Relaxed structures: amorphous Si50K30P15Na5 oxide

A learned potential made each cell by melting and quenching, and DFT then relaxed it at 0 K.

A cell of the glass, with its volume free (K12Na2O62P6Si20), relaxed in r2SCAN+rVV10:
102
Lattice="11.8485 0 0 0 11.8485 0 0 0 11.8485" pbc="T T T"
O 9.798 10.818 0.066
O 7.401 6.271 0.331
O 9.247 8.224 0.273
O 5.878 11.788 0.333
O 9.948 5.748 0.367
O 5.287 4.664 0.551
Si 9.941 4.181 0.748
O 11.434 3.693 1.178
O 4.617 8.449 1.28
O 1.551 6.116 1.414
O 3.563 3.071 1.743
Si 4.791 4.129 1.949
O 8.977 3.973 2.04
O 2.089 10.189 2.039
K 7.971 11.308 1.953
K 11.491 9.548 2.216
O 3.27 0.512 2.349
O 1.208 2.184 2.608
P 5.154 8.841 2.599
Si 2.824 2.05 2.732
Si 0.13 3.411 2.668
O 5.992 3.356 2.716
O 4.284 5.372 2.843
P 1.039 6.231 2.787
O 6.605 9.059 2.803
P 3.033 10.898 2.899
O 4.459 10.293 3.048
K 8.472 7.113 3.064
O 11.685 7.059 3.096
O 0.797 4.725 3.36
O 10.746 2.914 3.625
Si 9.303 3.778 3.65
O 4.576 7.88 3.729
O 2.188 6.712 3.803
Si 3.793 6.46 3.917
O 8.115 2.727 4.18
Si 6.541 3.12 4.214
O 10.279 10.994 4.235
O 3.187 2.31 4.26
O 2.505 11.092 4.363
O 9.356 5.096 4.47
O 5.731 1.86 4.888
K 0.131 0.973 5.023
O 6.228 4.416 5.127
O 9.237 8.636 5.251
O 4.095 5.935 5.409
Si 4.221 2.052 5.504
Si 10.049 10.128 5.513
K 11.127 6.565 5.606
O 6.589 9.07 6.011
Si 3.03 11.1 5.959
O 4.089 9.916 6.136
O 3.686 0.705 6.172
Si 5.011 4.794 6.178
O 4.096 3.422 6.325
Si 8.133 9.038 6.412
O 11.338 9.805 6.456
O 8.805 10.538 6.608
K 7.968 1.365 6.707
O 1.717 10.977 6.824
Si 5.422 9.627 7.051
Si 0.241 10.828 7.536
O 6.052 11.117 7.473
O 11.348 0.376 7.643
O 5.417 5.268 7.598
O 0.844 5.863 7.599
O 8.325 8.054 7.706
O 5.602 1.661 7.901
K 3.287 7 7.887
O 5.21 8.652 8.243
O 10.752 7.271 8.292
P 5.375 0.303 8.479
Na 6.479 6.844 8.566
P 0.162 6.381 8.824
K 11.189 3.001 8.877
Si 9.379 7.843 8.924
O 0.43 10.029 8.93
O 4.035 11.659 8.886
O 8.562 2.528 9.007
Na 5.222 3.545 9.071
K 9.252 0.002 9.446
O 1.096 7.493 9.461
O 6.394 0.131 9.743
O 9.518 9.241 9.718
O 11.536 5.402 9.826
O 8.736 6.769 9.965
Si 1.001 9.047 10.109
Si 8.121 2.982 10.443
O 5.384 6.337 10.396
O 7.071 4.236 10.527
O 2.409 9.396 10.675
K 5.118 9.394 10.718
O 4.966 1.931 10.832
P 6.07 0.973 11.125
O 11.632 8.952 11.223
K 2.895 0.022 11.255
O 7.445 1.723 11.333
O 9.46 3.311 11.339
Si 6.246 5.429 11.33
Si 10.064 9.416 11.291
Si 8.84 6.741 11.607
K 3.112 6.957 11.581

A cell of the glass, with its volume free (K12Na2O62P6Si20), relaxed in r2SCAN+rVV10:
102
Lattice="11.7419 0 0 0 11.7419 0 0 0 11.7419" pbc="T T T"
P 0.341 4.761 0.084
K 3.432 2.383 0.242
O 1.806 4.454 0.384
P 10.35 11.655 0.545
O 6.74 0.991 0.683
K 0.65 8.381 0.852
O 11.677 11.059 0.873
O 11.35 5.41 1.244
O 2.856 9.745 1.441
K 5.84 6.247 1.61
K 9.265 7.286 1.619
O 9.599 0.568 1.65
O 4.612 0.023 1.897
Si 6.168 0.441 2.097
O 4.67 3.527 2.144
K 9.541 3.427 2.428
O 7.125 8.252 2.482
Si 3.8 10.428 2.47
O 6.988 10.976 2.737
O 7.012 4.114 2.972
O 6.259 1.729 3.109
P 5.805 3.268 3.071
K 1.705 4.394 3.059
O 10.86 8.867 3.114
O 4.896 9.493 3.259
Si 6.56 9.457 3.276
K 11.49 11.579 3.448
O 2.935 11.029 3.768
O 9.447 5.891 3.979
O 2.722 1.982 4.152
O 11.678 2.441 4.151
O 5.198 3.331 4.581
Si 10.933 8.707 4.659
Si 2.855 0.451 4.843
O 6.973 9.53 4.875
O 11.394 4.702 5.121
P 10.398 5.939 5.086
O 11.385 7.125 5.131
K 2.92 8.341 5.084
Si 3.906 2.546 5.165
O 9.433 3.078 5.21
P 10.92 3.134 5.213
O 2.976 5.703 5.163
O 0.389 9.578 5.34
O 9.532 8.893 5.519
O 4.224 0.996 5.659
K 7.268 1.631 5.737
O 1.726 0.041 5.895
Si 8.11 9.484 5.995
O 3.211 3.472 6.303
O 10.969 11.365 6.449
P 3.193 5.082 6.499
O 9.773 5.973 6.533
Si 0.762 10.621 6.633
O 8.375 11.017 6.558
O 11.434 2.798 6.682
O 7.316 4.923 6.794
O 4.703 5.354 6.943
O 7.558 8.644 7.278
O 1.822 9.347 7.285
Si 9.693 11.536 7.382
Si 8.715 5.26 7.539
O 5.769 2.964 7.625
Si 5.954 4.583 7.624
O 2.27 5.4 7.62
O 9.393 1.373 7.671
Si 10.371 2.631 7.933
K 1.943 1.758 8.129
O 9.41 3.914 8.128
O 0.81 11.176 8.273
O 4.712 0.753 8.428
K 0.18 7.033 8.449
O 5.593 9.964 8.422
Si 6.796 8.902 8.685
O 8.472 6.214 8.814
Si 1.725 9.923 8.847
O 9.786 10.773 8.81
Si 5.001 2.297 8.939
O 11.301 2.473 9.214
O 6.206 4.989 9.168
Si 4.673 11.058 9.184
O 6.23 7.529 9.3
O 3.754 3.111 9.396
O 3.17 10.566 9.359
Na 2.447 4.856 9.837
Si 7.108 6.232 9.796
O 7.818 9.432 9.831
O 1.149 9.024 9.989
O 7.876 0.29 10.121
Si 8.79 10.688 10.078
O 6.103 2.133 10.171
O 0.197 5.434 10.476
Si 11.711 1.993 10.744
O 5.335 11.361 10.656
O 1.403 1.394 10.82
Si 6.512 0.723 10.859
K 8.571 3.578 10.86
O 10.47 0.96 11.086
O 7.458 6 11.298
O 9.5 10.511 11.528
Na 1.887 10.962 11.524
O 11.324 3.294 11.696

A cell of the glass, with its volume free (K12Na2O62P6Si20), relaxed in r2SCAN+rVV10:
102
Lattice="11.7941 0 0 0 11.7941 0 0 0 11.7941" pbc="T T T"
O 3.496 4.282 0.4
K 3.07 9.394 0.405
Si 7.566 0.917 0.777
O 1.197 3.359 0.947
O 8.773 1.912 1.337
Si 11.534 4.007 1.252
K 7.752 9.52 1.558
O 11.611 5.542 1.718
O 6.813 0.102 1.86
K 0.729 0.679 1.944
O 10.912 3.024 2.383
O 1.474 9.868 2.367
Si 9.304 2.769 2.553
O 8.593 4.243 2.63
O 11.61 7.992 2.625
Si 11.462 6.424 3.053
O 2.791 1.614 3.184
P 0.556 9.211 3.336
K 5.352 0.926 3.646
O 11.136 10.246 3.624
K 4.114 5.403 3.675
O 10.014 6.218 3.729
O 7.392 6.314 3.779
O 9.09 1.961 3.917
Si 8.674 5.322 3.851
O 0.88 5.986 4.014
O 1.558 3.663 4.422
Si 2.538 2.32 4.549
O 7.596 8.945 4.504
O 1.067 8.761 4.659
Si 6.865 7.445 4.867
O 5.316 7.39 5.033
O 3.934 3.019 5.159
O 8.687 4.489 5.221
P 1.267 4.995 5.224
K 3.52 9.448 5.196
Si 10.718 10.505 5.201
Si 9.667 1.415 5.317
O 9.498 11.584 5.264
O 11.233 1.703 5.51
O 6.468 3.034 5.593
O 1.971 1.317 5.71
O 2.533 5.575 5.764
O 10.046 9.123 5.776
O 5.19 11.261 5.771
Si 8.433 8.909 5.934
O 0.098 4.867 6.129
O 0.171 11.068 6.057
Si 7.915 3.491 6.224
O 7.889 7.368 6.234
Si 0.57 0.879 6.409
Si 5.006 3.001 6.353
O 8.788 2.142 6.466
K 0.402 7.489 6.941
Si 5.129 0.103 7.185
O 7.942 9.816 7.152
O 4.809 1.706 7.277
O 5.021 4.272 7.367
K 3.991 6.838 7.546
O 7.665 4.299 7.587
O 2.584 9.218 7.813
O 0.517 1.095 7.948
O 6.488 0.006 8.115
O 3.922 11.335 8.186
Si 6.273 4.59 8.41
K 0.344 3.709 8.462
Si 7.608 10.709 8.451
Na 7.805 7.459 8.618
O 1.747 6.143 8.831
P 3.229 10.092 8.836
K 11.535 10.285 8.866
O 6.152 6.035 8.991
O 8.965 11.352 9.014
O 10.009 8.053 9.052
O 4.478 9.22 9.425
O 6.279 3.354 9.514
O 10.302 5.357 9.54
O 6.953 9.607 9.51
O 8.707 2.024 9.918
Na 1.143 0.868 9.998
O 2.365 10.609 9.952
Si 10.505 6.966 10.054
K 4.479 1.503 10.183
Si 9.356 0.533 10.314
P 1.642 6.453 10.285
Si 7.485 2.905 10.512
P 5.666 9.67 10.457
O 2.227 2.749 10.564
O 0.273 7.213 10.557
O 10.879 0.461 10.657
O 5.359 11.034 10.934
O 8.1 4.348 11.002
O 1.337 5.046 11.032
Si 9.579 4.98 10.982
O 2.753 7.141 10.986
K 5.247 6.047 11.381
O 9.598 6.574 11.436
O 5.819 8.593 11.481
O 8.365 11.753 11.503
P 2.22 3.826 11.601
O 6.728 2.048 11.667
O 10.547 3.963 11.775

A cell of the glass, with its volume free (K12Na2O62P6Si20), relaxed in r2SCAN+rVV10:
102
Lattice="11.8782 0 0 0 11.8782 0 0 0 11.8782" pbc="T T T"
P 7.353 4.244 0.032
O 11.464 0.005 0.175
O 9.278 10.445 0.417
O 1.709 10.74 0.438
O 8.616 4.871 0.488
K 10.528 6.82 0.469
K 4.426 10.555 0.589
K 2.801 6.346 0.807
P 1.201 9.316 0.8
O 2.231 1.143 0.948
O 11.293 3.966 0.997
O 4.141 2.974 1.094
Si 10.664 10.877 1.124
O 7.077 11.727 1.247
O 6.724 3.467 1.296
O 11.605 9.58 1.464
Si 2.711 2.463 1.701
O 1.751 3.783 1.656
O 2.118 8.767 1.858
Si 5.279 3.78 2.045
P 0.353 4.307 2.228
O 4.887 5.255 2.346
O 0.428 5.787 2.353
K 9.128 3.004 2.591
O 10.351 11.595 2.564
Si 7.067 11.408 2.815
O 5.507 11.202 3.143
O 8.138 10.19 3.221
O 2.874 2.093 3.279
O 5.407 2.81 3.399
O 11.753 3.487 3.381
O 8.047 0.639 3.613
Si 9.239 11.338 3.706
Na 2.545 8.456 3.996
Si 4.157 2.251 4.257
Si 4.815 11.161 4.652
K 5.478 6.065 4.776
O 3.645 10.161 4.856
O 4.429 0.845 4.972
O 9.983 11.152 5.1
K 10.698 6.959 5.275
O 3.714 3.327 5.407
O 6.182 10.864 5.537
O 3.206 6.959 5.597
K 0.945 3.304 5.694
O 7.968 6.287 5.771
K 1.275 10.902 5.977
O 0.991 5.766 6.091
O 1.155 8.288 6.164
O 6.928 1.462 6.344
P 1.885 6.954 6.341
O 10.056 1.278 6.733
Si 9.87 11.508 6.715
Si 6.816 11.753 6.709
O 5.859 3.841 6.835
Si 4.258 3.48 6.928
P 7.783 6.953 7.089
O 8.282 11.223 7.114
O 6.544 7.747 7.34
K 4.25 9.051 7.336
Si 6.926 2.738 7.363
O 8.427 3.297 7.423
O 9.149 7.79 7.454
O 4.065 2.028 7.637
O 10.887 10.722 7.59
O 3.486 4.612 7.704
Si 9.757 2.438 7.812
O 11.047 3.417 7.813
O 2.282 6.923 7.942
O 5.733 11.649 7.931
O 2.75 11.382 8.041
O 8.048 5.974 8.369
O 10.791 5.945 8.497
Si 5.037 1.099 8.563
O 6.306 2.14 8.783
Si 2.619 5.528 8.769
Si 9.446 6.803 8.821
Si 11.518 4.558 8.894
O 1.221 4.676 8.891
K 0.697 8.997 8.951
O 9.442 1.815 9.262
K 8.972 9.939 9.319
P 2.984 11.392 9.517
O 4.171 0.627 9.852
O 3.357 5.713 10.133
O 3.407 10.09 10.098
O 1.758 0.186 10.218
O 9.445 7.574 10.166
O 10.985 4.084 10.346
K 6.299 7.435 10.261
Si 8.712 1.829 10.709
Na 4.473 3.877 10.716
O 8.073 0.366 10.833
O 7.622 3.015 10.916
O 6.885 9.864 11.204
O 0.593 2.076 11.293
O 6.275 5.047 11.268
Si 11.216 3.013 11.549
O 0.949 8.408 11.513
Si 1.147 0.475 11.745
O 9.851 2.154 11.816
Si 7.771 10.975 11.841

A cell of the glass, with its volume free (K12Na2O62P6Si20), relaxed in r2SCAN+rVV10:
102
Lattice="11.6898 0 0 0 11.6898 0 0 0 11.6898" pbc="T T T"
O 6.56 6.878 0.096
Si 0.55 3.865 0.335
O 2.073 4.428 0.288
O 11.289 5.17 0.412
O 5.83 9.374 0.368
Si 5.826 11.014 0.417
O 3.891 2.809 0.861
O 9.788 7.231 0.898
O 7.329 11.66 0.88
O 4.546 11.515 1.133
O 7.598 4.73 1.189
Si 6.614 5.994 1.451
O 0.295 2.924 1.62
Si 10.717 6.115 1.588
O 9.354 2.763 1.719
O 5.123 5.488 1.832
O 10.913 0.518 1.896
K 2.306 0.8 2.146
K 5.858 2.03 2.242
Si 10.742 2.025 2.25
Si 8.649 4.105 2.252
Na 3.987 9.697 2.426
O 0.117 6.831 2.496
O 9.791 5.222 2.601
O 2.651 6.241 2.668
O 7.188 6.867 2.709
O 1.929 8.863 2.768
K 9.15 10.48 2.868
Si 4.21 6.122 3.014
Si 1.542 7.398 3.089
O 4.77 7.652 3.263
O 6.766 9.469 3.4
O 7.771 3.794 3.588
Si 6.368 7.985 3.627
O 10.794 2.412 3.882
O 4.022 10.998 4.206
O 4.518 5.226 4.326
O 8.863 0.93 4.596
O 2.506 1.272 4.727
O 1.273 7.12 4.728
K 10.115 6.709 4.879
P 9.933 1.844 5.09
P 3.55 0.311 5.215
Si 7.824 3.848 5.207
O 6.41 7.505 5.206
O 2.257 4.584 5.342
O 4.98 1.238 5.379
K 7.112 10.862 5.595
O 6.548 3.016 5.737
O 9.232 3.191 5.678
O 7.782 5.386 5.694
Si 3.926 4.975 5.846
Si 1.697 6.023 5.826
K 3.774 8.912 5.755
O 9.369 9.044 5.844
Na 1.295 2.584 6.028
O 10.86 1.425 6.177
O 4.116 3.361 6.334
Si 6.59 6.33 6.291
P 5.298 2.363 6.412
O 3.135 6.387 6.548
O 3.293 11.427 6.589
O 5.341 5.42 6.689
O 0.46 5.893 6.853
K 0.714 11.315 7.206
Si 9.546 8.6 7.329
O 9.558 6.967 7.54
O 5.807 9.438 7.493
O 6.883 7.137 7.698
O 5.583 1.886 7.775
O 10.889 9.142 8.088
P 6.772 8.601 8.227
O 1.19 2.071 8.285
O 8.227 9.129 8.289
O 8.266 4.689 8.405
Si 0.49 5.76 8.484
K 9.775 2.461 8.655
Si 9.279 5.827 8.709
O 1.632 4.696 8.94
O 10.775 5.157 8.949
K 3.832 0.256 9.11
O 0.843 7.229 9.082
Si 0.222 8.758 9.331
Si 1.492 3.098 9.417
K 3.643 6.797 9.439
O 1.3 9.875 9.512
K 6.244 3.806 9.56
O 6.273 8.37 9.69
O 9.033 6.712 10.079
O 2.897 2.802 10.249
O 8.778 0.372 10.406
O 0.328 3.057 10.625
O 10.893 8.606 10.637
O 6.213 11.581 10.554
O 4.287 4.782 10.898
P 7.518 0.729 11.112
Si 9.56 7.831 11.102
K 11.199 11.398 11.146
Si 6.789 8.376 11.25
O 7.173 2.164 11.271
O 8.321 8.872 11.32
P 3.423 3.719 11.482

A cell of the glass, with its volume free (K12Na2O62P6Si20), relaxed in r2SCAN+rVV10:
102
Lattice="11.6996 0 0 0 11.6996 0 0 0 11.6996" pbc="T T T"
O 4.883 0.562 0.145
O 5.313 5.3 0.148
Si 4.934 6.793 0.316
O 3.284 7.123 0.525
O 2.721 0.569 1.026
K 0.837 4.008 1.217
K 8.919 3.099 1.415
O 4.371 9.958 1.366
Si 4.131 11.578 1.461
O 5.571 7.579 1.614
O 1.22 7.858 1.577
K 8.146 10.086 1.571
O 10.55 9.123 1.668
K 4.32 3.666 1.922
K 7.939 6.252 1.942
P 2.532 7.108 1.912
O 9.6 0.648 2.182
O 2.386 5.74 2.441
Si 11.589 8.329 2.507
Si 4.829 8.77 2.468
O 6.84 3.995 2.79
O 4.597 0.328 2.947
O 10.661 4.324 2.894
O 3.357 8.046 2.865
O 11.036 6.977 3.183
P 9.922 0.213 3.567
O 5.69 9.248 3.663
O 11.489 11.672 3.699
O 0.595 9.139 3.764
Si 10.853 5.517 3.871
O 2.379 11.067 4.028
O 9.122 10.764 4.125
Si 3.677 0.33 4.305
Si 6.488 3.666 4.279
Si 0.856 10.618 4.315
O 9.777 1.433 4.582
O 4.91 3.509 4.559
O 3.26 1.796 4.701
O 7.231 2.254 4.813
O 9.46 5.837 4.753
Na 6.807 10.685 4.83
O 0.334 5.375 5.017
O 7.073 4.835 5.342
Si 8.647 2.066 5.543
O 4.562 11.369 5.529
Si 3.916 2.996 5.822
Si 8.611 4.966 5.795
K 9.649 8.741 5.841
O 0.636 10.472 5.942
O 9.201 3.487 6.075
O 2.321 3.116 6.372
K 3.058 8.56 6.427
Si 0.475 5.261 6.608
O 0.354 1.278 6.721
O 4.275 4.448 6.683
K 6.195 7.058 6.706
O 7.213 9.508 6.691
O 8.364 1.06 6.819
O 4.751 1.954 6.833
Si 4.529 0.378 7.03
O 1.905 5.773 7.133
Si 0.113 11.45 7.129
O 0.052 3.83 7.224
O 8.619 5.841 7.186
O 11.063 6.302 7.248
O 10.192 11.148 7.228
Si 1.108 2.606 7.257
O 3.057 0.055 7.633
Si 3.422 5.354 7.705
O 5.668 11.371 7.919
P 9.152 0.372 7.987
Si 6.848 10.247 8.017
O 4.1 6.719 8.053
P 9.778 6.329 8.15
O 9.618 7.732 8.561
O 0.747 11.067 8.557
O 8.148 11.105 8.642
O 1.6 2.351 8.79
O 9.796 1.28 8.936
O 2.849 9.427 8.929
Si 2.371 10.915 8.872
O 3.158 4.458 9.124
O 9.84 5.182 9.174
O 7.042 6.862 9.255
O 6.351 9.323 9.276
Si 2.856 2.964 9.646
K 6.276 4.382 9.603
O 4.139 1.955 9.792
K 2.04 7.15 9.825
P 6.722 8.012 10.125
O 2.634 11.645 10.304
Na 4.418 9.886 10.561
O 5.253 7.798 10.749
K 11.613 1.194 10.805
P 10.418 5.052 10.781
O 11.661 5.916 10.775
O 10.674 3.585 10.988
K 10.232 8.214 11.015
Si 3.395 1.141 11.175
O 2.444 2.612 11.234
O 7.635 8.434 11.23
O 9.27 5.593 11.587
